Relaxed surfaces of CsSb3Si27 (P-31m)

Miller indices refer to the conventional cell with roughly a = 6.7 Å, c = 36.2 Å. A slab's termination, or an adsorbate's site, needn't be the most stable one. Unless it was free, the lattice is the bulk crystal's, which may come from another functional.

A (10-12) slab (4 Cs, 12 Sb and 108 Si atoms), relaxed in r2SCAN with the first 46 atoms held:
124
Lattice="6.7249 0 0 0 38.0795 0 0 0 26.9976" pbc="T T F"
Si 1.121 21.502 11.357
Si 2.238 28.038 11.417
Cs 3.362 35.11 11.651
Si 4.482 4.104 11.881
Si 5.605 10.639 11.944
Si 0 17.193 12.011
Si 0 4.822 12.115
Si 1.121 23.748 12.079
Si 2.249 30.277 12.137
Si 1.121 11.373 12.18
Si 2.242 17.929 12.248
Si 3.362 24.48 12.313
Sb 4.494 31.472 12.521
Sb 5.61 0.072 12.638
Si 0 7.068 12.836
Si 1.121 13.619 12.902
Si 1.125 1.273 13.007
Si 2.242 20.174 12.969
Si 3.362 26.726 13.035
Si 2.241 7.799 13.072
Si 3.362 14.354 13.138
Si 4.484 20.909 13.205
Si 5.606 27.445 13.263
Si 1.119 3.509 13.735
Si 2.241 10.045 13.793
Si 3.362 16.599 13.859
Si 4.484 23.154 13.926
Si 3.362 4.228 13.963
Si 4.483 10.779 14.028
Si 5.6 29.681 13.991
Si 5.604 17.335 14.096
Si 0 23.886 14.161
Sb 1.115 30.882 14.36
Sb 2.23 37.561 14.477
Si 3.362 6.474 14.684
Si 4.483 13.025 14.75
Si 5.604 19.581 14.817
Si 4.476 0.677 14.861
Si 5.604 7.206 14.919
Si 0 26.132 14.883
Si 0 13.76 14.986
Si 1.12 20.315 15.053
Si 2.243 26.849 15.117
Cs 3.362 33.923 15.347
Si 4.487 2.916 15.58
Si 5.604 9.451 15.641
Cs 2.119 6.592 6.482
Si 1.906 29.574 8.334
Si 4.692 4.978 8.396
Si 5.804 11.064 8.4
Si 0.149 17.583 8.392
Si 1.216 24 8.432
Sb 3.592 31.573 8.486
Sb 5.379 2.391 8.615
Si 1.227 2.841 8.888
Si 0.734 12.587 9.011
Si 1.785 19.131 9.023
Si 6.353 6.433 9.082
Si 2.88 25.468 9.115
Si 0.05 8.792 9.225
Si 2.388 9.073 9.209
Si 0.971 15.067 9.176
Si 2.111 21.615 9.223
Si 3.293 27.836 9.332
Si 5.609 28.392 9.405
Si 3.155 15.558 9.757
Si 4.313 22.049 9.783
Si 1.165 4.885 10.046
Si 2.32 11.239 10.111
Si 5.343 30.56 10.123
Si 3.41 17.839 10.151
Si 4.565 24.305 10.234
Sb 1.132 31.605 10.194
Si 3.402 5.512 10.316
Si 4.559 11.911 10.272
Si 5.694 18.437 10.309
Si 0.117 24.977 10.377
Sb 2.088 0.987 10.582
Si 4.464 1.925 11.04
Si 3.342 7.773 10.963
Si 4.527 14.164 11.043
Si 5.645 20.676 11.102
Si 0.006 27.254 11.136
Si 5.591 8.399 11.264
Si 0 14.964 11.331
Si 0 15.99 15.667
Si 1.133 22.555 15.734
Si 6.719 3.7 15.861
Si 1.08 10.277 15.895
Si 2.198 16.789 15.954
Si 3.383 23.181 16.035
Si 2.261 29.029 15.958
Sb 4.637 29.967 16.416
Si 6.607 5.977 16.62
Si 1.031 12.517 16.688
Si 2.166 19.043 16.725
Si 3.323 25.441 16.682
Si 2.16 6.649 16.764
Si 3.315 13.115 16.846
Sb 5.593 37.428 16.804
Si 1.382 0.393 16.874
Si 4.405 19.714 16.887
Si 5.56 26.069 16.952
Si 2.411 8.905 17.215
Si 3.57 15.396 17.24
Si 1.115 2.562 17.592
Si 3.432 3.118 17.665
Si 4.613 9.339 17.774
Si 5.754 15.887 17.821
Si 4.337 21.881 17.788
Si 6.675 22.162 17.773
Si 3.845 5.486 17.882
Si 0.372 24.521 17.915
Si 4.94 11.823 17.975
Si 5.991 18.367 17.986
Si 5.498 28.112 18.109
Sb 1.346 28.563 18.382
Sb 3.133 37.461 18.512
Si 5.509 6.953 18.565
Si 6.576 13.371 18.606
Si 0.921 19.889 18.598
Si 2.033 25.975 18.602
Si 4.819 1.38 18.664
Cs 4.606 24.362 20.516

A (21-31) slab (10 Cs, 30 Sb and 270 Si atoms), relaxed in r2SCAN with the first 118 atoms held:
310
Lattice="17.7925 0 0 -6.3545 36.3211 0 0 0 27.2692" pbc="T T F"
Si 8.896 10.212 11.569
Sb 10.589 33.397 11.642
Si 8.896 7.857 11.712
Si 12.709 19.627 11.732
Si 0.847 20.398 11.685
Si 4.659 32.143 11.715
Si 2.969 7.104 11.756
Si 4.661 29.795 11.846
Si 2.958 4.757 11.902
Si 6.778 16.501 11.922
Si 12.709 17.273 11.875
Si -1.271 29.034 11.896
Sb 14.836 3.503 11.983
Si -1.271 26.682 12.039
Si 0.848 13.377 12.111
Si 6.778 14.147 12.065
Si 10.591 25.921 12.084
Cs 8.896 0.311 12.17
Si 10.591 23.566 12.228
Si 12.709 10.256 12.301
Si 0.848 11.023 12.254
Si 4.66 22.796 12.275
Si 12.709 7.901 12.444
Si 4.66 20.442 12.418
Si 8.467 32.187 12.435
Sb -3.378 33.441 12.36
Si 6.776 7.148 12.488
Si -1.271 19.671 12.465
Si 6.784 4.801 12.637
Si -1.271 17.317 12.607
Si 2.542 29.087 12.628
Si 8.475 29.84 12.584
Sb 0.837 3.548 12.712
Si 10.591 16.546 12.654
Si 4.66 13.422 12.844
Si 10.591 14.192 12.797
Si -3.39 25.965 12.818
Si 2.542 26.732 12.771
Cs 12.709 0.356 12.902
Si -1.271 10.306 13.033
Si 4.66 11.068 12.988
Si 8.473 22.841 13.007
Si -3.389 23.611 12.961
Sb 0.415 33.485 13.089
Si 10.59 7.193 13.225
Si -1.271 7.954 13.176
Si 2.542 19.716 13.197
Si 8.473 20.487 13.15
Si -5.5 32.231 13.17
Si 2.542 17.361 13.34
Si 12.282 29.885 13.316
Sb 4.662 3.591 13.43
Si 10.592 4.845 13.357
Si 14.404 16.59 13.387
Si 6.354 29.131 13.36
Si 14.404 14.236 13.53
Si 6.354 26.776 13.503
Si 8.472 13.466 13.576
Si 0.424 26.01 13.55
Si 8.472 11.112 13.719
Si 12.285 22.885 13.74
Si 0.424 23.655 13.693
Si 2.542 10.345 13.766
Sb 4.234 33.53 13.839
Si 2.542 7.99 13.909
Si 6.354 19.76 13.929
Si 12.285 20.531 13.883
Si -1.696 32.276 13.912
Si 14.407 7.237 13.953
Si -1.694 29.929 14.044
Si 14.396 4.89 14.1
Si 0.424 16.635 14.119
Si 6.354 17.406 14.072
Si 10.167 29.168 14.093
Sb 8.481 3.637 14.181
Si 10.167 26.815 14.236
Si 12.286 13.511 14.309
Si 0.423 14.281 14.262
Si 4.236 26.054 14.282
Cs 2.542 0.445 14.367
Si 4.236 23.7 14.425
Si 6.354 10.39 14.498
Si 12.286 11.156 14.451
Si -1.694 22.93 14.472
Si 6.354 8.035 14.641
Si -1.695 20.576 14.615
Si 2.113 32.32 14.632
Sb 8.06 33.574 14.557
Si 0.421 7.281 14.685
Si 10.167 19.804 14.662
Si 0.429 4.935 14.834
Si 10.167 17.451 14.805
Si -3.813 29.22 14.825
Si 2.121 29.974 14.782
Sb 12.275 3.681 14.909
Si 4.236 16.679 14.852
Si -1.695 13.555 15.042
Si 4.236 14.325 14.995
Si 8.048 26.098 15.015
Si -3.813 26.865 14.968
Cs 6.354 0.489 15.099
Si 10.167 10.439 15.23
Si -1.695 11.201 15.185
Si 2.118 22.974 15.205
Si 8.049 23.744 15.158
Si 2.118 20.62 15.347
Sb 11.853 33.618 15.286
Si 4.236 7.326 15.423
Si 10.167 8.087 15.373
Si 13.98 19.849 15.394
Si 5.938 32.365 15.367
Si 13.98 17.495 15.537
Si 5.928 30.018 15.513
Sb 16.1 3.725 15.627
Si 4.238 4.978 15.555
Si 8.049 16.724 15.584
Si 0 29.265 15.558
Si 0 26.91 15.701
Cs 0.239 30.879 6.019
Sb 14.915 5.438 8.055
Si 1.495 6.156 8.262
Si 7.348 8.33 8.284
Sb -4.94 32.885 8.291
Cs 9.759 35.413 8.308
Si 3.032 30.124 8.395
Si 8.253 32.061 8.393
Si 0.294 13.205 8.546
Si 6.309 16.24 8.466
Si 11.074 17.857 8.502
Si -1.752 28.863 8.462
Si 12.429 10.346 8.647
Si 10.088 25.733 8.602
Sb -0.33 4.183 8.69
Si 4.132 22.739 8.711
Si -1.725 19.711 8.822
Si 5.395 14.176 8.989
Si 8.858 16.337 9.018
Si -2.647 26.779 8.996
Si 9.413 4.943 9.124
Si -0.612 11.132 9.112
Si 9.212 23.67 9.15
Si 0.814 28.883 9.089
Sb -0.907 33.049 9.055
Cs 3.532 0.131 9.19
Sb 3.505 4.674 9.17
Si 5.754 6.376 9.229
Si 3.067 13.207 9.188
Si 12.808 25.75 9.19
Si 11.458 8.34 9.291
Si 14.966 10.011 9.339
Si 3.2 20.683 9.273
Si 6.877 22.73 9.331
Si 9.258 7.319 9.45
Si 7.179 30.193 9.362
Si 10.617 31.987 9.392
Si -2.597 17.642 9.467
Si 0.927 19.597 9.464
Si 15.234 7.623 9.591
Si 12.971 16.615 9.64
Si 5.146 26.668 9.604
Si 4.943 29.114 9.622
Si 9.13 14.153 9.678
Si 13.135 14.185 9.74
Si 1.1 26.71 9.728
Sb 3.003 32.525 9.685
Si 3.256 10.972 9.774
Si 7.156 12.896 9.844
Si -0.766 23.197 9.814
Si 13.033 23.519 9.797
Si 7.22 10.47 9.922
Si 7.081 20.519 9.938
Si -0.896 25.518 9.915
Si 10.983 22.384 10.02
Si -3.135 32.183 10.034
Sb 7.078 4.209 10.098
Si 1.18 9.928 10.088
Si 1.197 17.386 10.067
Si 11.016 19.933 10.114
Si 10.905 29.82 10.058
Si 13.33 4.753 10.238
Si 1.24 7.545 10.219
Si 5.007 19.5 10.247
Si 5.165 17.154 10.342
Si -2.887 29.827 10.333
Si 13.12 7.054 10.362
Si -0.8 14.002 10.534
Si -0.866 16.37 10.453
Si 8.909 26.528 10.537
Si 8.829 28.892 10.457
Si 11.103 13.32 10.625
Si 3.109 25.901 10.603
Sb 6.883 33.007 10.602
Si 11.109 10.907 10.704
Si 3.023 23.508 10.717
Si -2.845 22.661 10.815
Si 0.702 32.144 10.828
Sb 10.943 3.743 10.892
Si 5.103 10.051 10.865
Si -2.914 20.29 10.897
Si 5.067 7.71 11.032
Si 8.888 19.532 11.039
Si 16.945 4.683 11.147
Si -0.868 7.016 11.11
Si -4.99 29.013 11.138
Si 3.036 16.453 11.167
Si 8.858 17.198 11.204
Si 0.791 29.82 11.23
Si 14.793 13.382 11.293
Si 6.71 25.951 11.288
Si 2.949 14.102 11.366
Si 12.694 26.664 11.357
Si 14.821 10.992 11.52
Si 0.849 22.774 11.505
Si 6.751 23.588 11.542
Si 2.145 13.534 15.727
Si 11.867 26.13 15.749
Si 8.047 14.348 15.764
Si 13.995 10.458 15.912
Si 5.947 23.019 15.903
Si 8.105 7.301 16.039
Si 2.186 11.17 15.981
Si 11.895 23.74 15.976
Si 13.886 8.108 16.131
Si 0.039 19.923 16.065
Si 5.86 20.669 16.102
Si 9.744 32.438 16.122
Si 0.008 17.589 16.23
Si 3.829 29.412 16.237
Si 9.764 30.105 16.159
Si 8.194 4.978 16.441
Si 11.811 16.831 16.372
Si 3.793 27.07 16.404
Sb -2.046 33.378 16.378
Si 11.742 14.461 16.454
Si 5.873 13.613 16.552
Si -2.206 23.802 16.644
Si -2.213 26.214 16.565
Sb 2.013 4.114 16.667
Si -0.013 10.594 16.732
Si 5.787 11.22 16.666
Si 9.696 23.119 16.735
Si 0.067 8.229 16.812
Si 9.762 20.751 16.817
Si 11.783 7.295 16.936
Si 3.731 19.968 16.928
Si -4.224 30.068 16.907
Si 3.889 17.621 17.023
Si 7.656 29.577 17.05
Si -4.433 32.368 17.031
Si 12.032 4.939 17.235
Si 15.784 7.302 17.212
Si -2.086 14.737 17.249
Si -2.12 17.188 17.155
Si 7.699 19.736 17.202
Si 7.716 27.194 17.182
Sb 1.819 32.912 17.171
Si 1.815 16.603 17.331
Si 1.677 26.651 17.347
Si 9.792 11.604 17.354
Si 1.741 24.226 17.426
Si 7.796 10.411 17.541
Si 13.655 13.603 17.472
Si 9.662 13.925 17.455
Si 13.554 22.936 17.529
Si 5.64 26.15 17.496
Sb 5.893 4.597 17.584
Si 3.954 8.008 17.648
Si 13.718 20.507 17.629
Si -0.234 22.969 17.591
Si 3.75 10.453 17.665
Si 11.455 29.499 17.678
Si 7.969 17.524 17.805
Si 11.493 19.48 17.802
Si -0.362 29.802 17.819
Si 16.072 5.134 17.877
Si 1.717 6.928 17.907
Si 2.019 14.392 17.938
Si 11.723 27.11 17.93
Si 5.696 16.438 17.997
Si -2.562 28.782 17.978
Si 3.142 30.746 18.04
Cs 11.719 0.669 18.079
Si 13.881 11.371 18.079
Si -0.315 13.451 18.12
Si 5.829 23.914 18.081
Si -0.516 32.178 18.145
Sb 5.391 32.447 18.099
Sb 9.803 4.073 18.214
Si 8.082 8.239 18.18
Si 9.508 25.99 18.157
Si 11.543 10.342 18.274
Si 0.039 20.785 18.252
Si 3.502 22.945 18.28
Si 10.621 17.41 18.447
Si 4.764 14.383 18.558
Si -3.533 26.776 18.623
Sb 9.226 32.939 18.58
Si -1.192 11.389 18.667
Si 8.602 23.917 18.723
Si 10.649 8.259 18.807
Si -2.178 19.265 18.767
Si 2.588 20.881 18.803
Si 0.643 5.06 18.876
Si 5.864 6.997 18.874
Cs 16.93 1.709 18.961
Sb 13.836 4.237 18.978
Si 1.548 28.791 18.985
Si 7.401 30.966 19.007
Sb 11.774 31.684 19.214
Cs 8.657 6.242 21.25
